Relaxed surfaces of LaPtGe (I41md)

Miller indices refer to the conventional cell with roughly a = 4.2 Å, c = 14.9 Å. A slab's termination, or an adsorbate's site, needn't be the most stable one. Unless it was free, the lattice is the bulk crystal's, which may come from another functional.

A (112) slab (10 Ge, 10 La and 10 Pt atoms), relaxed in PBEsol with the first 6 atoms held:
30
Lattice="6.0008 0 0 0 8.0512 0 0 0 27.7007" pbc="T T F"
Ge 0 3.576 13.389
Ge 4.501 7.601 13.389
La 1.5 0.669 13.838
La 3 4.695 13.838
Pt 4.501 1.85 14.312
Pt 0 5.875 14.312
Ge 4.29 1.905 7.925
Ge 0.211 5.93 7.925
La 1.408 2.945 8.375
La 3.092 6.97 8.375
Pt 5.922 0.209 8.664
Pt 4.58 4.235 8.664
Ge 1.439 0.663 10.58
Ge 3.061 4.689 10.58
La 4.471 1.803 11.121
La 0.03 5.829 11.121
Pt 1.488 2.999 11.491
Pt 3.012 7.025 11.491
Ge 2.885 2.468 16.088
Ge 1.616 6.493 16.088
La 5.977 3.63 16.59
La 4.524 7.655 16.59
Pt 1.507 0.683 17.203
Pt 2.993 4.708 17.203
Ge 0.197 1.41 19.201
Ge 4.304 5.435 19.201
La 3.058 2.478 19.284
La 1.443 6.504 19.284
Pt 0.107 3.837 19.462
Pt 4.393 7.863 19.462

A (110) slab (20 Ge, 20 La and 20 Pt atoms), relaxed in PBEsol:
60
Lattice="6.0008 0 0 0 14.9425 0 0 0 30.642" pbc="T T F"
Ge 1.385 2.451 7.88
La 4.393 3.555 8.057
Pt 1.564 4.866 8.241
Ge 5.79 6.284 9.104
Pt 3.007 1.235 9.274
Ge 3.329 13.763 9.415
La 0.136 0.07 9.479
La 2.894 7.399 9.45
Pt 5.894 8.652 9.667
Pt 4.434 4.975 10.72
Ge 1.521 10.172 10.671
Pt 1.613 12.603 10.732
La 4.57 11.237 10.822
La 1.413 3.795 10.934
Ge 4.358 2.471 10.976
Pt 2.943 8.79 12.148
Pt 0.036 1.273 12.346
La 5.988 7.507 12.323
Ge 0.069 13.725 12.336
La 3.035 0.017 12.427
Ge 3.08 6.274 12.401
Pt 1.493 5.019 13.836
Ge 4.451 9.988 13.763
La 1.516 11.228 13.81
Pt 4.505 12.476 13.768
Ge 1.506 2.533 13.877
La 4.484 3.745 13.876
La 0.028 0.017 15.341
Ge 5.941 6.26 15.292
La 2.972 7.488 15.301
Pt 5.988 8.749 15.251
Pt 3.013 1.277 15.391
Ge 3.06 13.731 15.35
La 1.485 3.757 16.832
Ge 1.494 10.004 16.765
La 4.517 11.216 16.766
Pt 1.507 12.49 16.806
Ge 4.55 2.517 16.879
Pt 4.496 5.005 16.874
La 5.967 7.488 18.215
Ge 5.921 13.746 18.241
La 3.013 0.036 18.319
Ge 2.932 6.254 18.306
Pt 2.964 8.744 18.296
Pt 0.057 1.319 18.494
Ge 4.643 9.942 19.666
La 1.587 11.266 19.708
La 4.432 3.765 19.82
Pt 1.387 5.131 19.91
Pt 4.567 12.446 19.922
Ge 1.479 2.701 19.971
Pt 3.107 1.181 20.975
Ge 5.672 6.291 21.227
La 2.865 7.541 21.163
La 0.106 14.87 21.192
Pt 5.994 8.706 21.368
Ge 3.211 13.755 21.538
Pt 1.437 12.337 22.401
La 4.609 11.026 22.585
Ge 1.615 9.923 22.762

A (101) slab (8 Ge, 8 La and 8 Pt atoms), relaxed in PBEsol with the first 10 atoms held:
24
Lattice="4.2432 0 0 -2.1216 7.7667 0 0 0 30.9468" pbc="T T F"
Ge 0 4.866 12.593
Pt 0 7.25 13.27
Ge 0 0.693 13.613
Pt 0 3.077 14.29
La 2.122 5.447 14.963
La 2.122 1.273 15.984
Ge 0 3.707 16.675
Pt 0 6.091 17.352
Ge 2.122 7.3 17.695
Pt 0 1.917 18.372
La 2.122 3.776 8.17
Ge 0.001 6.121 8.455
Pt 2.121 0.67 9.236
Ge 0 1.86 9.545
Pt -0.001 4.288 10.189
La 2.123 6.704 10.901
La 2.122 2.407 11.953
La 2.12 4.344 19.047
La 2.12 0.103 20.122
Ge -0.004 2.625 20.675
Pt 0 4.89 21.636
Ge 2.122 6.069 22.021
Pt 0.001 0.746 22.274
La 2.12 2.92 22.817

A (105) slab (10 Ge, 10 La and 10 Pt atoms), relaxed in PBEsol with the first 8 atoms held:
30
Lattice="4.2432 0 0 -2.1216 12.975 0 0 0 26.4413" pbc="T T F"
Ge 2.122 2.288 11.291
Pt 2.122 11.07 12.707
La 0 8.603 12.888
Ge 2.122 6.174 13.124
Pt 2.122 3.715 13.317
La 0 1.248 13.499
Ge 0 11.794 13.735
Pt 2.122 7.601 15.15
Ge -0.001 0.203 7.989
La 2.12 2.52 8.136
Pt 0 4.789 8.172
Ge 2.122 5.79 8.659
Pt 2.119 10.823 8.675
La 0.001 8.372 8.802
Pt 0 1.559 10.147
La -0.001 12.081 10.417
Pt 2.122 7.095 10.745
Ge 2.123 9.573 10.77
La 0 4.704 11.089
La 0 5.043 15.22
Ge 2.122 2.651 15.581
Pt 2.121 0.149 15.869
La 2.121 10.708 16.003
Ge 0 8.042 16.249
Pt 2.121 4.123 17.606
La 0.001 1.747 17.713
Pt -0.001 9.817 17.949
Ge 0 12.26 18.208
La 2.122 7.401 18.345
Ge 0 5.089 18.381
